Relaxed structures from a DFT study of SiHCl2 adsorbed on Si-terminated MnP-type RhSi(011) (axes b < a < c)

They can include metastable forms and reference structures, such as a clean host or a free molecule. Learned potentials proposed many of the starting structures, and made any amorphous part.

A slab (Cl2HRh48Si49), relaxed in rev-vdW-DF2 with the first 48 atoms held:
100
Lattice="13.2151 0 0 -5.5688 11.9845 0 0 0 22.5" pbc="T T F"
Si 12.645 1.027 6
Si 5.431 1.414 6
Si 7.949 4.023 6
Si 0.735 4.41 6
Si 3.253 7.019 6
Si 9.255 7.406 6
Si -1.443 10.016 6
Si 4.559 10.403 6
Rh 10.353 0.718 6.726
Rh 1.421 2.201 6.726
Rh 5.657 3.714 6.726
Rh 9.94 5.197 6.726
Rh 0.961 6.71 6.726
Rh 5.244 8.194 6.726
Rh -3.735 9.707 6.726
Rh 0.548 11.19 6.726
Rh 3.475 0.243 6.992
Rh 7.711 1.756 6.992
Rh -1.221 3.239 6.992
Rh 3.015 4.752 6.992
Rh 7.298 6.235 6.992
Rh -1.681 7.748 6.992
Rh 2.602 9.231 6.992
Rh 6.838 10.744 6.992
Si 3.701 2.543 7.718
Si 9.702 2.93 7.718
Si -0.995 5.539 7.718
Si 5.006 5.926 7.718
Si 7.524 8.535 7.718
Si 0.31 8.922 7.718
Si 2.828 11.531 7.718
Si -4.386 11.918 7.718
Si 0.161 2.173 8.795
Si 6.162 2.559 8.795
Si 8.68 5.169 8.795
Si 1.466 5.556 8.795
Si 3.984 8.165 8.795
Si -3.23 8.552 8.795
Si -0.712 11.161 8.795
Si 5.289 11.548 8.795
Rh 6.848 0.35 9.521
Rh 11.084 1.863 9.521
Rh 2.152 3.346 9.521
Rh 6.388 4.859 9.521
Rh -2.544 6.343 9.521
Rh 1.692 7.856 9.521
Rh 5.975 9.339 9.521
Rh -3.004 10.852 9.521
Rh 4.225 1.398 9.735
Rh 8.44 2.911 9.723
Rh -0.484 4.396 9.74
Rh 3.743 5.912 9.723
Rh -0.947 8.911 9.737
Rh 3.351 10.385 9.736
Rh 7.568 11.904 9.731
Rh 8.039 7.384 9.767
Si 9.132 0.708 10.479
Si 1.929 1.084 10.488
Si 4.421 3.711 10.469
Si 10.408 4.085 10.545
Si -0.262 6.701 10.487
Si 5.732 7.084 10.463
Si 8.25 9.709 10.477
Si 1.062 10.069 10.487
Si 7.015 3.788 11.617
Si 9.489 6.475 11.629
Si 5.631 0.459 11.658
Si 11.72 0.807 11.652
Si 0.913 3.465 11.661
Si 2.341 6.796 11.662
Si 4.759 9.459 11.66
Si -2.361 9.798 11.668
Rh 3.327 0.18 12.274
Rh 7.734 1.599 12.255
Rh -1.399 3.187 12.284
Rh 3.016 4.573 12.261
Rh -1.663 7.584 12.289
Rh 2.472 9.16 12.276
Rh 6.846 10.583 12.277
Rh 7.209 6.12 12.354
Rh 0.721 1.177 12.511
Rh 5.024 2.638 12.46
Rh 0.341 5.647 12.507
Rh 4.584 7.139 12.51
Rh 8.843 8.637 12.478
Rh -0.133 10.162 12.515
Rh 4.152 11.633 12.504
Rh 9.233 4.204 12.76
Si 0.576 7.95 13.046
Si -4.136 10.945 13.036
Si 9.969 1.931 13.056
Si 2.717 2.356 13.051
Si 5.213 4.923 13.108
Si -1.921 5.364 13.082
Si 6.532 8.369 13.053
Si 1.858 11.344 13.052
Si 7.898 5.389 14.422
H 8.734 4.029 14.569
Cl 6.085 4.651 15.452
Cl 8.722 6.639 15.852

A slab (Cl2HRh48Si49), relaxed in rev-vdW-DF2 with the first 48 atoms held:
100
Lattice="13.2151 0 0 -5.5688 11.9845 0 0 0 22.5" pbc="T T F"
Si 12.645 1.027 6
Si 5.431 1.414 6
Si 7.949 4.023 6
Si 0.735 4.41 6
Si 3.253 7.019 6
Si 9.255 7.406 6
Si -1.443 10.016 6
Si 4.559 10.403 6
Rh 10.353 0.718 6.726
Rh 1.421 2.201 6.726
Rh 5.657 3.714 6.726
Rh 9.94 5.197 6.726
Rh 0.961 6.71 6.726
Rh 5.244 8.194 6.726
Rh -3.735 9.707 6.726
Rh 0.548 11.19 6.726
Rh 3.475 0.243 6.992
Rh 7.711 1.756 6.992
Rh -1.221 3.239 6.992
Rh 3.015 4.752 6.992
Rh 7.298 6.235 6.992
Rh -1.681 7.748 6.992
Rh 2.602 9.231 6.992
Rh 6.838 10.744 6.992
Si 3.701 2.543 7.718
Si 9.702 2.93 7.718
Si -0.995 5.539 7.718
Si 5.006 5.926 7.718
Si 7.524 8.535 7.718
Si 0.31 8.922 7.718
Si 2.828 11.531 7.718
Si -4.386 11.918 7.718
Si 0.161 2.173 8.795
Si 6.162 2.559 8.795
Si 8.68 5.169 8.795
Si 1.466 5.556 8.795
Si 3.984 8.165 8.795
Si -3.23 8.552 8.795
Si -0.712 11.161 8.795
Si 5.289 11.548 8.795
Rh 6.848 0.35 9.521
Rh 11.084 1.863 9.521
Rh 2.152 3.346 9.521
Rh 6.388 4.859 9.521
Rh -2.544 6.343 9.521
Rh 1.692 7.856 9.521
Rh 5.975 9.339 9.521
Rh -3.004 10.852 9.521
Rh 4.224 1.398 9.739
Rh -0.466 4.396 9.728
Rh 3.742 5.911 9.724
Rh -0.951 8.911 9.742
Rh 3.356 10.386 9.733
Rh 7.563 11.908 9.717
Rh 8.465 2.942 9.778
Rh 8.032 7.378 9.751
Si 10.477 4.089 10.443
Si 9.121 0.703 10.493
Si 1.923 1.079 10.483
Si 4.417 3.704 10.473
Si -0.264 6.705 10.493
Si 5.733 7.098 10.473
Si 8.241 9.703 10.475
Si 1.065 10.07 10.477
Si 6.979 3.756 11.63
Si 9.455 6.479 11.608
Si 5.611 0.452 11.667
Si 11.692 0.786 11.66
Si 0.897 3.452 11.667
Si 2.316 6.78 11.664
Si 4.789 9.419 11.702
Si -2.393 9.781 11.676
Rh -1.425 3.17 12.239
Rh 6.845 10.575 12.232
Rh 3.302 0.162 12.267
Rh 7.701 1.563 12.283
Rh 2.995 4.563 12.252
Rh -1.69 7.566 12.287
Rh 2.458 9.145 12.251
Rh 7.18 6.113 12.36
Rh 0.699 1.167 12.497
Rh 5.001 2.632 12.492
Rh 0.313 5.633 12.509
Rh 4.557 7.132 12.477
Rh 8.817 8.617 12.469
Rh -0.155 10.14 12.489
Rh 4.141 11.61 12.504
Rh 9.181 4.149 12.573
Si 2.692 2.335 13.046
Si 5.2 4.931 13.045
Si -1.984 5.334 13.039
Si 0.554 7.94 13.043
Si 1.837 11.314 13.044
Si 9.924 1.923 13.074
Si -4.174 10.922 13.056
Si 6.53 8.351 13.274
Si 8.259 5.471 14.32
H 9.108 6.416 15.112
Cl 6.264 8.507 15.352
Cl 7.21 4.422 15.796

A slab (Cl2HRh48Si49), relaxed in rev-vdW-DF2 with the first 48 atoms held:
100
Lattice="13.2151 0 0 -5.5688 11.9845 0 0 0 22.5" pbc="T T F"
Si 12.645 1.027 6
Si 5.431 1.414 6
Si 7.949 4.023 6
Si 0.735 4.41 6
Si 3.253 7.019 6
Si 9.255 7.406 6
Si -1.443 10.016 6
Si 4.559 10.403 6
Rh 10.353 0.718 6.726
Rh 1.421 2.201 6.726
Rh 5.657 3.714 6.726
Rh 9.94 5.197 6.726
Rh 0.961 6.71 6.726
Rh 5.244 8.194 6.726
Rh -3.735 9.707 6.726
Rh 0.548 11.19 6.726
Rh 3.475 0.243 6.992
Rh 7.711 1.756 6.992
Rh -1.221 3.239 6.992
Rh 3.015 4.752 6.992
Rh 7.298 6.235 6.992
Rh -1.681 7.748 6.992
Rh 2.602 9.231 6.992
Rh 6.838 10.744 6.992
Si 3.701 2.543 7.718
Si 9.702 2.93 7.718
Si -0.995 5.539 7.718
Si 5.006 5.926 7.718
Si 7.524 8.535 7.718
Si 0.31 8.922 7.718
Si 2.828 11.531 7.718
Si -4.386 11.918 7.718
Si 0.161 2.173 8.795
Si 6.162 2.559 8.795
Si 8.68 5.169 8.795
Si 1.466 5.556 8.795
Si 3.984 8.165 8.795
Si -3.23 8.552 8.795
Si -0.712 11.161 8.795
Si 5.289 11.548 8.795
Rh 6.848 0.35 9.521
Rh 11.084 1.863 9.521
Rh 2.152 3.346 9.521
Rh 6.388 4.859 9.521
Rh -2.544 6.343 9.521
Rh 1.692 7.856 9.521
Rh 5.975 9.339 9.521
Rh -3.004 10.852 9.521
Rh -0.47 4.386 9.717
Rh 3.747 5.924 9.728
Rh 8.045 7.387 9.742
Rh -0.948 8.914 9.739
Rh 3.347 10.379 9.724
Rh 7.569 11.914 9.733
Rh 4.234 1.426 9.778
Rh 8.439 2.903 9.75
Si 4.425 3.734 10.442
Si 9.153 0.7 10.473
Si 1.926 1.077 10.493
Si 10.459 4.072 10.475
Si -0.268 6.693 10.483
Si 5.755 7.08 10.493
Si 8.248 9.704 10.477
Si 1.062 10.061 10.473
Si 5.597 0.421 11.63
Si 7.023 3.814 11.609
Si 11.656 0.822 11.702
Si 0.918 3.443 11.66
Si 9.443 6.446 11.676
Si 2.316 6.762 11.667
Si 4.736 9.451 11.664
Si -2.391 9.773 11.668
Rh -1.377 3.173 12.232
Rh 3.039 4.538 12.239
Rh 3.304 0.151 12.284
Rh 7.137 6.15 12.288
Rh -1.681 7.557 12.267
Rh 2.439 9.133 12.252
Rh 6.821 10.577 12.251
Rh 7.651 1.597 12.357
Rh 0.701 1.158 12.504
Rh 9.231 4.136 12.469
Rh 0.327 5.619 12.497
Rh 4.54 7.151 12.509
Rh 8.825 8.626 12.488
Rh -0.156 10.139 12.492
Rh 4.111 11.632 12.476
Rh 5.025 2.583 12.573
Si 5.237 4.942 13.039
Si 0.547 7.919 13.046
Si 6.53 8.341 13.043
Si -4.166 10.927 13.044
Si 1.844 11.288 13.045
Si 2.694 2.32 13.074
Si -1.988 5.311 13.056
Si 9.954 1.95 13.274
Si 6.61 2.291 14.321
H 7.103 3.45 15.129
Cl 10.208 1.768 15.351
Cl 6.107 0.877 15.782

A slab (Cl2HRh48Si49), relaxed in rev-vdW-DF2 with the first 48 atoms held:
100
Lattice="13.2151 0 0 -5.5688 11.9845 0 0 0 22.5" pbc="T T F"
Si 12.645 1.027 6
Si 5.431 1.414 6
Si 7.949 4.023 6
Si 0.735 4.41 6
Si 3.253 7.019 6
Si 9.255 7.406 6
Si -1.443 10.016 6
Si 4.559 10.403 6
Rh 10.353 0.718 6.726
Rh 1.421 2.201 6.726
Rh 5.657 3.714 6.726
Rh 9.94 5.197 6.726
Rh 0.961 6.71 6.726
Rh 5.244 8.194 6.726
Rh -3.735 9.707 6.726
Rh 0.548 11.19 6.726
Rh 3.475 0.243 6.992
Rh 7.711 1.756 6.992
Rh -1.221 3.239 6.992
Rh 3.015 4.752 6.992
Rh 7.298 6.235 6.992
Rh -1.681 7.748 6.992
Rh 2.602 9.231 6.992
Rh 6.838 10.744 6.992
Si 3.701 2.543 7.718
Si 9.702 2.93 7.718
Si -0.995 5.539 7.718
Si 5.006 5.926 7.718
Si 7.524 8.535 7.718
Si 0.31 8.922 7.718
Si 2.828 11.531 7.718
Si -4.386 11.918 7.718
Si 0.161 2.173 8.795
Si 6.162 2.559 8.795
Si 8.68 5.169 8.795
Si 1.466 5.556 8.795
Si 3.984 8.165 8.795
Si -3.23 8.552 8.795
Si -0.712 11.161 8.795
Si 5.289 11.548 8.795
Rh 6.848 0.35 9.521
Rh 11.084 1.863 9.521
Rh 2.152 3.346 9.521
Rh 6.388 4.859 9.521
Rh -2.544 6.343 9.521
Rh 1.692 7.856 9.521
Rh 5.975 9.339 9.521
Rh -3.004 10.852 9.521
Rh 4.228 1.401 9.739
Rh -0.465 4.395 9.712
Rh 3.742 5.911 9.726
Rh -0.95 8.909 9.74
Rh 3.35 10.385 9.731
Rh 7.561 11.912 9.731
Rh 8.457 2.938 9.764
Rh 8.032 7.38 9.767
Si 10.478 4.086 10.428
Si 9.113 0.716 10.516
Si 1.925 1.083 10.474
Si 4.415 3.707 10.47
Si -0.265 6.699 10.494
Si 5.73 7.083 10.466
Si 8.248 9.709 10.473
Si 1.06 10.074 10.488
Si 6.982 3.733 11.618
Si 9.457 6.449 11.63
Si 5.637 0.454 11.673
Si 11.641 0.814 11.708
Si 0.892 3.457 11.658
Si 2.315 6.788 11.667
Si 4.741 9.447 11.662
Si -2.376 9.774 11.667
Rh -1.415 3.178 12.195
Rh 3.31 0.167 12.252
Rh 7.71 1.558 12.319
Rh 2.993 4.57 12.251
Rh -1.691 7.555 12.281
Rh 2.446 9.149 12.266
Rh 6.833 10.57 12.257
Rh 7.176 6.082 12.373
Rh 0.69 1.162 12.479
Rh 4.995 2.628 12.486
Rh 9.18 4.106 12.546
Rh 0.314 5.637 12.512
Rh 4.566 7.135 12.505
Rh 8.829 8.618 12.474
Rh -0.155 10.147 12.502
Rh 4.137 11.611 12.485
Si 2.682 2.334 13.032
Si -1.991 5.303 13.041
Si 0.542 7.938 13.05
Si 6.534 8.346 13.035
Si -4.156 10.937 13.021
Si 5.191 4.917 13.056
Si 1.84 11.327 13.083
Si 9.93 1.939 13.326
Si 7.998 5.034 14.337
H 7.107 4.179 15.193
Cl 10.315 1.69 15.371
Cl 8.926 6.285 15.73
